Relaxed structures from a DFT study of the hcp Ru(0001) / Ir2Si-terminated MnP-type IrSi(101) junction

They can include metastable forms and reference structures, such as a clean host or a free molecule. Learned potentials proposed many of the starting structures, and made any amorphous part.

The stack (Ir36Ru60Si36), relaxed in r2SCAN under constraints:
132
Lattice="8.2404 0 0 0 9.5642 0 0 0 35" pbc="T T F"
Ru 0 1.593 6.5
Ru 2.747 1.593 6.5
Ru 5.494 1.593 6.5
Ru 1.373 3.984 6.5
Ru 4.12 3.984 6.5
Ru 6.867 3.984 6.5
Ru 0 6.375 6.5
Ru 2.747 6.375 6.5
Ru 5.494 6.375 6.5
Ru 1.373 8.766 6.5
Ru 4.12 8.766 6.5
Ru 6.867 8.766 6.5
Ru 0 0.001 8.61
Ru 2.747 0.001 8.61
Ru 5.494 0.001 8.61
Ru 1.373 2.392 8.61
Ru 4.12 2.392 8.61
Ru 6.867 2.392 8.61
Ru 0 4.783 8.61
Ru 2.747 4.783 8.61
Ru 5.494 4.783 8.61
Ru 1.373 7.174 8.61
Ru 4.12 7.174 8.61
Ru 6.867 7.174 8.61
Ru 0.001 1.579 10.724
Ru 2.761 1.584 10.715
Ru 5.489 1.596 10.72
Ru 1.377 3.984 10.707
Ru 4.125 3.978 10.729
Ru 6.849 3.987 10.705
Ru 0.004 6.384 10.709
Ru 2.744 6.378 10.732
Ru 5.503 6.375 10.735
Ru 1.375 8.765 10.737
Ru 4.126 8.766 10.712
Ru 6.873 8.766 10.731
Ru 5.523 0.029 12.829
Ru 1.391 2.398 12.783
Ru 6.845 2.393 12.832
Ru 2.756 4.758 12.831
Ru 8.224 4.772 12.778
Ru 1.346 7.196 12.833
Ru 4.147 7.17 12.825
Ru 2.734 9.541 12.844
Ru 4.135 2.393 12.853
Ru 5.452 4.794 12.857
Ru 6.897 7.166 12.86
Ru 0.015 9.547 12.879
Ru 2.699 1.579 14.836
Ru 0.03 1.714 14.841
Ru 6.845 3.977 14.82
Ru 2.773 6.361 14.824
Ru 4.18 8.754 14.793
Ru 1.324 3.968 14.873
Ru 0.078 6.259 14.873
Ru 6.823 8.818 14.927
Ru 5.607 1.514 15.001
Ru 4.119 4.055 15.027
Ru 5.493 6.422 14.983
Ru 1.454 8.794 15.271
Ir 7.719 7.405 17.043
Ir 7.67 0.668 17.095
Ir 3.78 2.154 17.063
Ir 7.868 3.959 17.101
Ir 3.777 5.812 17.108
Si 1.831 0.757 17.232
Si 2.123 3.987 17.231
Si 1.841 7.21 17.217
Ir 3.68 8.757 17.25
Si 5.437 3.992 17.464
Si 5.525 7.211 17.81
Si 5.474 0.774 17.987
Si 7.42 5.575 18.739
Si 7.392 2.434 18.79
Si 7.387 8.776 18.972
Si 2.758 2.392 19.281
Si 2.745 5.596 19.303
Si 2.638 8.768 19.428
Ir 1.037 3.981 19.548
Ir 0.92 0.875 19.579
Ir 5.123 2.581 19.58
Ir 5.147 5.568 19.591
Ir 0.917 7.119 19.572
Ir 5.067 8.647 19.707
Ir 3.194 0.864 21.276
Ir 7.336 2.461 21.307
Ir 3.188 3.989 21.312
Ir 7.35 5.552 21.311
Ir 3.16 7.141 21.315
Ir 7.338 8.743 21.351
Si 5.594 0.832 21.493
Si 5.562 4.012 21.545
Si 5.575 7.13 21.555
Si 0.864 0.819 22.037
Si 0.899 3.998 22.031
Si 0.879 7.163 22.049
Si 2.78 2.399 23.061
Si 2.78 5.587 23.061
Si 2.78 8.775 23.061
Si 6.324 2.399 23.566
Si 6.324 5.587 23.566
Si 6.324 8.775 23.566
Ir 4.57 0.805 23.794
Ir 0.473 2.399 23.804
Ir 4.57 3.993 23.794
Ir 0.473 5.587 23.804
Ir 4.57 7.181 23.794
Ir 0.473 8.775 23.804
Ir 6.788 0.805 25.523
Ir 2.691 2.399 25.534
Ir 6.788 3.993 25.523
Ir 2.691 5.587 25.534
Ir 6.788 7.181 25.523
Ir 2.691 8.775 25.534
Si 0.937 0.805 25.761
Si 0.937 3.993 25.761
Si 0.937 7.181 25.761
Si 4.48 0.805 26.267
Si 4.48 3.993 26.267
Si 4.48 7.181 26.267
Si 6.374 2.399 27.282
Si 6.374 5.587 27.282
Si 6.374 8.775 27.282
Si 1.677 2.399 27.787
Si 1.677 5.587 27.787
Si 1.677 8.775 27.787
Ir 8.163 0.805 28.015
Ir 4.067 2.399 28.025
Ir 8.163 3.993 28.015
Ir 4.067 5.587 28.025
Ir 8.163 7.181 28.015
Ir 4.067 8.775 28.025

The stack (Ir36Ru60Si36), relaxed in r2SCAN under constraints:
132
Lattice="8.2404 0 0 0 9.5642 0 0 0 35" pbc="T T F"
Ru 0 1.593 6.5
Ru 2.747 1.593 6.5
Ru 5.494 1.593 6.5
Ru 1.373 3.984 6.5
Ru 4.12 3.984 6.5
Ru 6.867 3.984 6.5
Ru 0 6.375 6.5
Ru 2.747 6.375 6.5
Ru 5.494 6.375 6.5
Ru 1.373 8.766 6.5
Ru 4.12 8.766 6.5
Ru 6.867 8.766 6.5
Ru 0 0.001 8.61
Ru 2.747 0.001 8.61
Ru 5.494 0.001 8.61
Ru 1.373 2.392 8.61
Ru 4.12 2.392 8.61
Ru 6.867 2.392 8.61
Ru 0 4.783 8.61
Ru 2.747 4.783 8.61
Ru 5.494 4.783 8.61
Ru 1.373 7.174 8.61
Ru 4.12 7.174 8.61
Ru 6.867 7.174 8.61
Ru 0.002 1.598 10.714
Ru 2.749 1.577 10.72
Ru 5.492 1.583 10.726
Ru 1.367 3.974 10.713
Ru 4.12 3.979 10.716
Ru 6.875 3.989 10.71
Ru 0.009 6.367 10.721
Ru 2.756 6.387 10.716
Ru 5.496 6.384 10.709
Ru 1.393 8.771 10.719
Ru 4.116 8.771 10.746
Ru 6.854 8.766 10.729
Ru 1.385 2.37 12.835
Ru 4.112 2.389 12.821
Ru 6.843 2.414 12.813
Ru 2.731 4.8 12.78
Ru 5.514 4.792 12.812
Ru 8.234 4.774 12.844
Ru 1.374 7.177 12.838
Ru 4.131 7.193 12.835
Ru 6.889 7.177 12.818
Ru 0.006 9.555 12.794
Ru 2.771 0 12.884
Ru 5.454 9.563 12.862
Ru 8.115 1.527 14.839
Ru 1.403 3.972 14.849
Ru 4.113 4.055 14.8
Ru 5.553 6.36 14.81
Ru 5.484 1.645 14.924
Ru 2.741 6.332 14.915
Ru 0.001 6.423 14.926
Ru 6.901 8.724 14.887
Ru 1.318 8.754 14.9
Ru 2.779 1.615 14.952
Ru 6.819 3.974 14.979
Ru 4.134 8.729 15.391
Si 1.084 2.271 16.69
Si 2.322 7.68 16.951
Ir 0.182 4.55 17.097
Si 2.567 4.646 17.084
Ir 4.325 6.252 17.066
Si 5.849 8.026 17.122
Si 4.75 0.782 17.157
Ir 4.503 3.221 17.179
Ir 8.19 8.331 17.245
Ir 6.961 1.873 17.309
Ir 2.412 0.44 17.376
Si 6.165 4.815 17.678
Si 8.119 6.436 18.641
Si 0.046 0.522 18.79
Si 8.07 3.183 18.972
Ir 5.951 9.376 19.088
Si 3.506 3.314 19.313
Si 3.441 6.46 19.28
Si 3.536 0.209 19.442
Ir 1.75 8.055 19.382
Ir 1.687 4.866 19.514
Ir 5.852 6.463 19.525
Ir 1.678 1.913 19.73
Ir 5.833 3.454 19.706
Ir 8.08 0.028 21.189
Ir 8.142 6.556 21.213
Ir 3.969 8.139 21.181
Ir 4.051 1.723 21.255
Ir 8.101 3.454 21.34
Ir 3.923 4.952 21.266
Si 6.435 1.738 21.442
Si 6.326 8.091 21.4
Si 6.325 4.999 21.483
Si 1.672 8.119 21.946
Si 1.66 1.753 22.044
Si 1.665 4.966 21.995
Si 3.564 0.163 22.998
Si 3.564 3.351 22.998
Si 3.564 6.539 22.998
Si 7.108 0.163 23.503
Si 7.108 3.351 23.503
Si 7.108 6.539 23.503
Ir 1.257 0.163 23.741
Ir 5.354 1.757 23.731
Ir 1.257 3.351 23.741
Ir 5.354 4.945 23.731
Ir 1.257 6.539 23.741
Ir 5.354 8.133 23.731
Ir 3.475 0.163 25.47
Ir 7.572 1.757 25.46
Ir 3.475 3.351 25.47
Ir 7.572 4.945 25.46
Ir 3.475 6.539 25.47
Ir 7.572 8.133 25.46
Si 1.721 1.757 25.698
Si 1.721 4.945 25.698
Si 1.721 8.133 25.698
Si 5.264 1.757 26.203
Si 5.264 4.945 26.203
Si 5.264 8.133 26.203
Si 7.158 0.163 27.218
Si 7.158 3.351 27.218
Si 7.158 6.539 27.218
Si 2.461 0.163 27.724
Si 2.461 3.351 27.724
Si 2.461 6.539 27.724
Ir 4.85 0.163 27.962
Ir 0.707 1.757 27.952
Ir 4.85 3.351 27.962
Ir 0.707 4.945 27.952
Ir 4.85 6.539 27.962
Ir 0.707 8.133 27.952

The stack (Ir36Ru60Si36), relaxed in r2SCAN under constraints:
132
Lattice="8.2404 0 0 0 9.5642 0 0 0 35" pbc="T T F"
Ru 0 1.593 6.5
Ru 2.747 1.593 6.5
Ru 5.494 1.593 6.5
Ru 1.373 3.984 6.5
Ru 4.12 3.984 6.5
Ru 6.867 3.984 6.5
Ru 0 6.375 6.5
Ru 2.747 6.375 6.5
Ru 5.494 6.375 6.5
Ru 1.373 8.766 6.5
Ru 4.12 8.766 6.5
Ru 6.867 8.766 6.5
Ru 0 0.001 8.61
Ru 2.747 0.001 8.61
Ru 5.494 0.001 8.61
Ru 1.373 2.392 8.61
Ru 4.12 2.392 8.61
Ru 6.867 2.392 8.61
Ru 0 4.783 8.61
Ru 2.747 4.783 8.61
Ru 5.494 4.783 8.61
Ru 1.373 7.174 8.61
Ru 4.12 7.174 8.61
Ru 6.867 7.174 8.61
Ru 0.002 1.589 10.712
Ru 2.748 1.584 10.726
Ru 5.494 1.582 10.73
Ru 1.374 3.973 10.715
Ru 4.109 3.988 10.717
Ru 6.873 3.988 10.72
Ru 0.012 6.372 10.732
Ru 2.747 6.373 10.729
Ru 5.497 6.376 10.712
Ru 1.381 8.773 10.711
Ru 4.123 8.764 10.723
Ru 6.86 8.769 10.731
Ru 1.383 2.376 12.827
Ru 4.1 2.391 12.83
Ru 6.867 2.41 12.814
Ru 0.019 4.764 12.843
Ru 2.704 4.808 12.843
Ru 5.494 4.764 12.806
Ru 1.4 7.197 12.836
Ru 4.116 7.161 12.839
Ru 6.887 7.183 12.822
Ru 8.228 9.542 12.826
Ru 2.786 0.011 12.862
Ru 5.492 9.535 12.883
Ru 8.17 1.57 14.823
Ru 5.489 1.7 14.849
Ru 4.088 3.997 14.809
Ru 5.533 6.337 14.807
Ru 1.399 8.845 14.845
Ru 1.415 3.936 14.9
Ru 0.037 6.392 14.884
Ru 4.047 8.676 14.93
Ru 6.817 3.963 14.951
Ru 2.802 1.523 15.06
Ru 2.745 6.378 15.082
Ru 6.904 8.76 15.051
Ir 4.815 0.498 17.026
Si 6.983 6.675 17.006
Ir 0.828 2.177 17.102
Ir 4.873 3.546 17.121
Ir 0.724 7.955 17.104
Si 7.359 0.364 17.155
Ir 0.697 5.163 17.16
Ir 4.65 6.606 17.158
Si 7.198 3.566 17.422
Si 2.38 0.337 17.463
Si 2.59 3.589 17.72
Si 2.48 6.655 18.056
Si 4.401 8.379 18.725
Si 4.394 1.935 18.838
Si 4.453 5.074 18.918
Si 8.009 1.915 19.299
Si 7.988 8.304 19.281
Si 7.893 5.154 19.417
Ir 6.249 0.322 19.496
Ir 2.119 8.535 19.526
Ir 2.137 1.948 19.614
Ir 6.227 3.44 19.633
Ir 6.167 6.828 19.603
Ir 2.074 4.928 19.663
Ir 0.179 0.314 21.284
Ir 4.36 1.91 21.323
Ir 0.182 3.501 21.336
Ir 4.349 5.035 21.324
Ir 0.233 6.815 21.256
Ir 4.323 8.421 21.28
Si 2.551 0.373 21.532
Si 2.636 6.731 21.457
Si 2.571 3.478 21.562
Si 6.143 0.346 22.02
Si 6.091 6.736 22.011
Si 6.15 3.517 22.072
Si 8.029 1.938 23.052
Si 8.029 5.126 23.052
Si 8.029 8.314 23.052
Si 3.333 1.938 23.557
Si 3.333 5.126 23.557
Si 3.333 8.314 23.557
Ir 1.578 0.344 23.785
Ir 5.722 1.938 23.796
Ir 1.578 3.532 23.785
Ir 5.722 5.126 23.796
Ir 1.578 6.72 23.785
Ir 5.722 8.314 23.796
Ir 3.796 0.344 25.514
Ir 7.94 1.938 25.525
Ir 3.796 3.532 25.514
Ir 7.94 5.126 25.525
Ir 3.796 6.72 25.514
Ir 7.94 8.314 25.525
Si 6.186 0.344 25.753
Si 6.186 3.532 25.753
Si 6.186 6.72 25.753
Si 1.489 0.344 26.258
Si 1.489 3.532 26.258
Si 1.489 6.72 26.258
Si 3.382 1.938 27.273
Si 3.382 5.126 27.273
Si 3.382 8.314 27.273
Si 6.926 1.938 27.778
Si 6.926 5.126 27.778
Si 6.926 8.314 27.778
Ir 5.172 0.344 28.006
Ir 1.075 1.938 28.017
Ir 5.172 3.532 28.006
Ir 1.075 5.126 28.017
Ir 5.172 6.72 28.006
Ir 1.075 8.314 28.017

The stack (Ir37Ru60Si37), relaxed in r2SCAN under constraints:
134
Lattice="8.2404 0 0 0 9.5642 0 0 0 35" pbc="T T F"
Ru 0 1.593 6.5
Ru 2.747 1.593 6.5
Ru 5.494 1.593 6.5
Ru 1.373 3.984 6.5
Ru 4.12 3.984 6.5
Ru 6.867 3.984 6.5
Ru 0 6.375 6.5
Ru 2.747 6.375 6.5
Ru 5.494 6.375 6.5
Ru 1.373 8.766 6.5
Ru 4.12 8.766 6.5
Ru 6.867 8.766 6.5
Ru 0 0.001 8.61
Ru 2.747 0.001 8.61
Ru 5.494 0.001 8.61
Ru 1.373 2.392 8.61
Ru 4.12 2.392 8.61
Ru 6.867 2.392 8.61
Ru 0 4.783 8.61
Ru 2.747 4.783 8.61
Ru 5.494 4.783 8.61
Ru 1.373 7.174 8.61
Ru 4.12 7.174 8.61
Ru 6.867 7.174 8.61
Ru 0 1.597 10.706
Ru 2.751 1.596 10.718
Ru 5.493 1.591 10.722
Ru 1.374 3.989 10.715
Ru 4.116 3.984 10.72
Ru 6.873 3.985 10.714
Ru 2.75 6.386 10.726
Ru 5.503 6.392 10.725
Ru 8.237 6.376 10.726
Ru 1.383 8.75 10.706
Ru 4.135 8.758 10.718
Ru 6.866 8.762 10.731
Ru 0.011 0.005 12.777
Ru 5.505 0.025 12.846
Ru 1.36 2.391 12.819
Ru 4.114 2.382 12.827
Ru 6.868 2.389 12.823
Ru 2.746 4.821 12.825
Ru 5.514 4.801 12.791
Ru 8.234 4.789 12.84
Ru 1.383 7.138 12.849
Ru 2.771 9.554 12.811
Ru 4.131 7.161 12.875
Ru 6.859 7.179 12.866
Ru 4.122 4.094 14.816
Ru 1.372 8.74 14.816
Ru 2.686 1.522 14.923
Ru 0.003 1.578 14.877
Ru 5.515 1.63 14.945
Ru 1.375 3.977 14.857
Ru 6.768 3.955 14.895
Ru 0.012 6.358 14.934
Ru 4.172 8.775 14.889
Ru 5.472 6.345 14.977
Ru 6.939 8.889 14.953
Ru 2.793 6.385 15.059
Si 3.285 2.89 16.658
Si 8.029 4.609 16.775
Si 6.909 7.421 16.827
Si 2.666 8.65 16.776
Si 6.769 0.924 16.984
Ir 0.957 2.538 17.117
Ir 4.309 0.89 17.369
Ir 4.319 4.793 17.441
Ir 4.588 7.464 17.362
Ir 0.421 9.225 17.377
Ir 6.395 3.109 17.641
Ir 0.723 6.502 17.619
Si 2.044 4.592 18.173
Si 2.165 1.092 18.491
Si 4.229 2.915 19.136
Si 4.007 8.977 19.219
Si 3.94 6.222 19.292
Si 7.622 9.149 19.528
Si 7.671 6.161 19.558
Si 7.587 2.901 19.686
Ir 5.819 1.103 19.823
Ir 1.755 2.973 19.888
Ir 5.824 4.715 19.892
Ir 5.845 7.631 19.986
Ir 1.737 8.979 20.025
Ir 1.755 6.097 20.14
Ir 8.072 1.223 21.566
Ir 4.014 2.878 21.603
Ir 8.053 4.394 21.633
Ir 4.016 5.983 21.722
Ir 8.062 7.669 21.669
Ir 3.996 9.227 21.673
Si 2.227 1.237 21.8
Si 2.206 4.427 21.874
Si 2.256 7.613 21.964
Si 5.764 1.254 22.314
Si 5.793 4.44 22.355
Si 5.788 7.619 22.407
Si 7.684 2.842 23.395
Si 7.684 6.031 23.395
Si 7.684 9.219 23.395
Si 2.987 2.842 23.9
Si 2.987 6.031 23.9
Si 2.987 9.219 23.9
Ir 1.233 1.248 24.128
Ir 5.377 2.842 24.139
Ir 1.233 4.436 24.128
Ir 5.377 6.031 24.139
Ir 1.233 7.625 24.128
Ir 5.377 9.219 24.139
Ir 3.451 1.248 25.857
Ir 7.595 2.842 25.868
Ir 3.451 4.436 25.857
Ir 7.595 6.031 25.868
Ir 3.451 7.625 25.857
Ir 7.595 9.219 25.868
Si 5.84 1.248 26.096
Si 5.84 4.436 26.096
Si 5.84 7.625 26.096
Si 1.144 1.248 26.601
Si 1.144 4.436 26.601
Si 1.144 7.625 26.601
Si 3.037 2.842 27.616
Si 3.037 6.031 27.616
Si 3.037 9.219 27.616
Si 6.581 2.842 28.121
Si 6.581 6.031 28.121
Si 6.581 9.219 28.121
Ir 4.827 1.248 28.349
Ir 4.827 4.436 28.349
Ir 4.827 7.625 28.349
Ir 0.73 2.842 28.36
Ir 0.73 6.031 28.36
Ir 0.73 9.219 28.36

The stack (Ir36Ru59Si36), relaxed in r2SCAN under constraints:
131
Lattice="8.2404 0 0 0 9.5642 0 0 0 35" pbc="T T F"
Ru 0 1.593 6.5
Ru 2.747 1.593 6.5
Ru 5.494 1.593 6.5
Ru 1.373 3.984 6.5
Ru 4.12 3.984 6.5
Ru 6.867 3.984 6.5
Ru 0 6.375 6.5
Ru 2.747 6.375 6.5
Ru 5.494 6.375 6.5
Ru 1.373 8.766 6.5
Ru 4.12 8.766 6.5
Ru 6.867 8.766 6.5
Ru 0 0.001 8.61
Ru 2.747 0.001 8.61
Ru 5.494 0.001 8.61
Ru 1.373 2.392 8.61
Ru 4.12 2.392 8.61
Ru 6.867 2.392 8.61
Ru 0 4.783 8.61
Ru 2.747 4.783 8.61
Ru 5.494 4.783 8.61
Ru 1.373 7.174 8.61
Ru 4.12 7.174 8.61
Ru 6.867 7.174 8.61
Ru 0.005 1.596 10.73
Ru 2.745 1.596 10.731
Ru 5.497 1.599 10.737
Ru 1.372 3.969 10.724
Ru 4.117 3.97 10.726
Ru 6.887 3.965 10.715
Ru 0.007 6.362 10.726
Ru 2.719 6.378 10.692
Ru 5.5 6.381 10.689
Ru 1.37 8.777 10.729
Ru 4.129 8.778 10.711
Ru 6.878 8.778 10.731
Ru 4.098 7.15 12.749
Ru 5.492 0.032 12.829
Ru 0.029 4.761 12.847
Ru 2.725 4.794 12.819
Ru 5.51 4.81 12.756
Ru 6.885 7.146 12.809
Ru 1.327 7.195 12.834
Ru 2.764 9.556 12.85
Ru 0.052 0.058 12.851
Ru 6.879 2.325 12.853
Ru 1.344 2.369 12.868
Ru 4.127 2.389 12.871
Ru 6.801 3.95 14.801
Ru 4.16 4.158 14.805
Ru 2.691 6.381 14.813
Ru 5.479 6.369 14.831
Ru 4.22 8.632 14.824
Ru 6.923 8.747 14.807
Ru 2.692 1.609 14.91
Ru 1.511 3.862 14.997
Ru 8.237 6.448 14.963
Ru 1.434 8.803 15.014
Ru 5.445 1.597 15.139
Ir 7.921 1.536 16.939
Ir 3.641 0.159 17.011
Ir 3.692 3.019 16.991
Ir 7.957 4.557 16.98
Si 6.025 0.022 17.052
Si 6.077 3.073 17.106
Ir 3.824 6.332 17.053
Ir 7.955 8.163 17.064
Si 6.306 6.361 17.197
Si 1.39 6.343 17.434
Si 1.46 3.151 17.67
Si 1.443 9.557 17.855
Si 3.387 4.751 18.7
Si 3.38 7.939 18.69
Si 3.312 1.591 18.866
Si 6.937 1.553 19.177
Si 6.917 4.726 19.206
Si 6.932 7.974 19.247
Ir 5.137 0.027 19.463
Ir 1.031 1.7 19.536
Ir 5.161 3.093 19.454
Ir 1.082 4.774 19.492
Ir 5.244 6.365 19.479
Ir 1.092 7.792 19.513
Ir 3.277 1.607 21.247
Ir 7.37 3.153 21.204
Ir 3.323 4.762 21.198
Ir 7.396 6.344 21.222
Ir 3.321 7.9 21.2
Ir 7.402 9.559 21.174
Si 1.528 3.207 21.449
Si 1.54 6.331 21.434
Si 1.561 9.512 21.398
Si 5.094 3.169 21.943
Si 5.107 6.345 21.938
Si 5.074 9.533 21.928
Si 6.988 1.567 22.955
Si 6.988 4.756 22.955
Si 6.988 7.944 22.955
Si 2.291 1.567 23.46
Si 2.291 4.756 23.46
Si 2.291 7.944 23.46
Ir 4.681 1.567 23.699
Ir 0.537 3.162 23.688
Ir 4.681 4.756 23.699
Ir 0.537 6.35 23.688
Ir 4.681 7.944 23.699
Ir 0.537 9.538 23.688
Ir 6.899 1.567 25.428
Ir 2.755 3.162 25.417
Ir 6.899 4.756 25.428
Ir 2.755 6.35 25.417
Ir 6.899 7.944 25.428
Ir 2.755 9.538 25.417
Si 5.144 3.162 25.656
Si 5.144 6.35 25.656
Si 5.144 9.538 25.656
Si 0.448 3.162 26.161
Si 0.448 6.35 26.161
Si 0.448 9.538 26.161
Si 2.341 1.567 27.176
Si 2.341 4.756 27.176
Si 2.341 7.944 27.176
Si 5.885 1.567 27.681
Si 5.885 4.756 27.681
Si 5.885 7.944 27.681
Ir 0.034 1.567 27.92
Ir 4.131 3.162 27.909
Ir 0.034 4.756 27.92
Ir 4.131 6.35 27.909
Ir 0.034 7.944 27.92
Ir 4.131 9.538 27.909

The stack (Ir35Ru60Si35), relaxed in r2SCAN under constraints:
130
Lattice="8.2404 0 0 0 9.5642 0 0 0 35" pbc="T T F"
Ru 0 1.593 6.5
Ru 2.747 1.593 6.5
Ru 5.494 1.593 6.5
Ru 1.373 3.984 6.5
Ru 4.12 3.984 6.5
Ru 6.867 3.984 6.5
Ru 0 6.375 6.5
Ru 2.747 6.375 6.5
Ru 5.494 6.375 6.5
Ru 1.373 8.766 6.5
Ru 4.12 8.766 6.5
Ru 6.867 8.766 6.5
Ru 0 0.001 8.61
Ru 2.747 0.001 8.61
Ru 5.494 0.001 8.61
Ru 1.373 2.392 8.61
Ru 4.12 2.392 8.61
Ru 6.867 2.392 8.61
Ru 0 4.783 8.61
Ru 2.747 4.783 8.61
Ru 5.494 4.783 8.61
Ru 1.373 7.174 8.61
Ru 4.12 7.174 8.61
Ru 6.867 7.174 8.61
Ru 2.748 1.591 10.707
Ru 5.494 1.588 10.717
Ru 8.231 1.591 10.704
Ru 1.381 3.998 10.719
Ru 4.131 3.995 10.733
Ru 6.858 4 10.734
Ru 2.757 6.371 10.733
Ru 5.494 6.372 10.725
Ru 8.237 6.374 10.726
Ru 1.373 8.753 10.717
Ru 4.119 8.758 10.716
Ru 6.874 8.754 10.713
Ru 1.361 2.396 12.781
Ru 4.119 2.405 12.809
Ru 6.851 2.408 12.811
Ru 0.015 4.783 12.828
Ru 2.766 4.778 12.843
Ru 5.51 9.545 12.78
Ru 0.005 9.563 12.829
Ru 2.734 9.551 12.812
Ru 5.495 4.814 12.903
Ru 1.376 7.162 12.857
Ru 4.13 7.173 12.862
Ru 6.867 7.164 12.87
Ru 2.724 1.572 14.807
Ru 5.483 1.607 14.832
Ru 8.235 1.563 14.848
Ru 1.357 3.943 14.901
Ru 6.938 3.988 14.946
Ru 0.044 6.375 14.929
Ru 6.966 8.745 14.872
Ru 1.342 8.794 14.917
Ru 4.09 8.804 14.883
Ru 4.175 3.904 14.977
Ru 2.753 6.403 14.969
Ru 5.516 6.435 15.101
Si 2.737 4.78 16.739
Si 3.745 7.53 16.864
Ir 1.371 1.248 17.012
Si 3.787 1.37 17.019
Ir 5.623 9.439 16.999
Ir 5.583 2.928 17.128
Si 6.192 5.255 17.055
Ir 7.49 7.47 17.168
Ir 0.328 4.612 17.31
Si 7.349 1.384 17.494
Si 0.919 9.009 18.384
Si 0.87 6.465 18.605
Si 1.041 2.837 18.687
Si 4.566 6.049 19.129
Si 4.603 9.253 19.128
Si 4.37 2.955 19.15
Ir 2.653 4.701 19.165
Ir 2.83 7.661 19.193
Ir 2.813 1.172 19.352
Ir 6.973 2.907 19.435
Ir 6.858 5.859 19.352
Ir 6.962 9.348 19.384
Ir 4.965 4.507 21.021
Ir 0.925 6.11 21.046
Ir 5.038 7.61 21.006
Ir 0.957 9.179 21.034
Ir 5.025 1.304 21.062
Ir 0.986 2.932 21.076
Si 7.459 1.288 21.235
Si 7.395 7.665 21.22
Si 7.418 4.481 21.285
Si 2.719 1.277 21.774
Si 2.708 4.493 21.781
Si 2.736 7.671 21.765
Si 4.624 2.886 22.789
Si 4.624 6.074 22.789
Si 4.624 9.262 22.789
Si 8.168 2.886 23.294
Si 8.168 6.074 23.294
Si 8.168 9.262 23.294
Ir 6.414 1.292 23.522
Ir 2.317 2.886 23.533
Ir 6.414 4.48 23.522
Ir 2.317 6.074 23.533
Ir 6.414 7.668 23.522
Ir 2.317 9.262 23.533
Ir 0.392 1.292 25.251
Ir 4.535 2.886 25.262
Ir 0.392 4.48 25.251
Ir 4.535 6.074 25.262
Ir 0.392 7.668 25.251
Ir 4.535 9.262 25.262
Si 2.781 1.292 25.49
Si 2.781 4.48 25.49
Si 2.781 7.668 25.49
Si 6.325 1.292 25.995
Si 6.325 4.48 25.995
Si 6.325 7.668 25.995
Si 8.218 2.886 27.01
Si 8.218 6.074 27.01
Si 8.218 9.262 27.01
Si 3.522 2.886 27.515
Si 3.522 6.074 27.515
Si 3.522 9.262 27.515
Ir 1.767 1.292 27.743
Ir 1.767 4.48 27.743
Ir 1.767 7.668 27.743
Ir 5.911 2.886 27.754
Ir 5.911 6.074 27.754
Ir 5.911 9.262 27.754

One of the parted halves (Ru60), relaxed in r2SCAN with the first 24 atoms held:
60
Lattice="8.2404 0 0 0 9.5642 0 0 0 35" pbc="T T F"
Ru 0 1.593 6.5
Ru 2.747 1.593 6.5
Ru 5.494 1.593 6.5
Ru 1.373 3.984 6.5
Ru 4.12 3.984 6.5
Ru 6.867 3.984 6.5
Ru 0 6.375 6.5
Ru 2.747 6.375 6.5
Ru 5.494 6.375 6.5
Ru 1.373 8.766 6.5
Ru 4.12 8.766 6.5
Ru 6.867 8.766 6.5
Ru 0 0.001 8.61
Ru 2.747 0.001 8.61
Ru 5.494 0.001 8.61
Ru 1.373 2.392 8.61
Ru 4.12 2.392 8.61
Ru 6.867 2.392 8.61
Ru 0 4.783 8.61
Ru 2.747 4.783 8.61
Ru 5.494 4.783 8.61
Ru 1.373 7.174 8.61
Ru 4.12 7.174 8.61
Ru 6.867 7.174 8.61
Ru 0.001 1.592 10.721
Ru 2.748 1.592 10.72
Ru 5.495 1.592 10.721
Ru 1.375 3.983 10.72
Ru 4.122 3.983 10.72
Ru 6.869 3.983 10.72
Ru 0.001 6.374 10.72
Ru 2.749 6.374 10.721
Ru 5.495 6.375 10.72
Ru 1.375 8.766 10.72
Ru 4.122 8.765 10.72
Ru 6.869 8.765 10.72
Ru 0 0 12.847
Ru 2.747 0 12.847
Ru 5.494 0 12.847
Ru 1.374 2.391 12.847
Ru 4.12 2.39 12.847
Ru 6.867 2.391 12.847
Ru 0 4.782 12.847
Ru 2.747 4.781 12.847
Ru 5.494 4.782 12.847
Ru 1.374 7.172 12.847
Ru 4.121 7.173 12.847
Ru 6.867 7.173 12.847
Ru 0.002 1.585 14.87
Ru 2.748 1.585 14.87
Ru 5.495 1.585 14.87
Ru 1.375 3.987 14.868
Ru 4.122 3.986 14.868
Ru 6.868 3.987 14.869
Ru 0.002 6.367 14.87
Ru 2.749 6.366 14.87
Ru 5.496 6.367 14.87
Ru 1.375 8.769 14.868
Ru 4.121 8.769 14.869
Ru 6.868 8.768 14.869
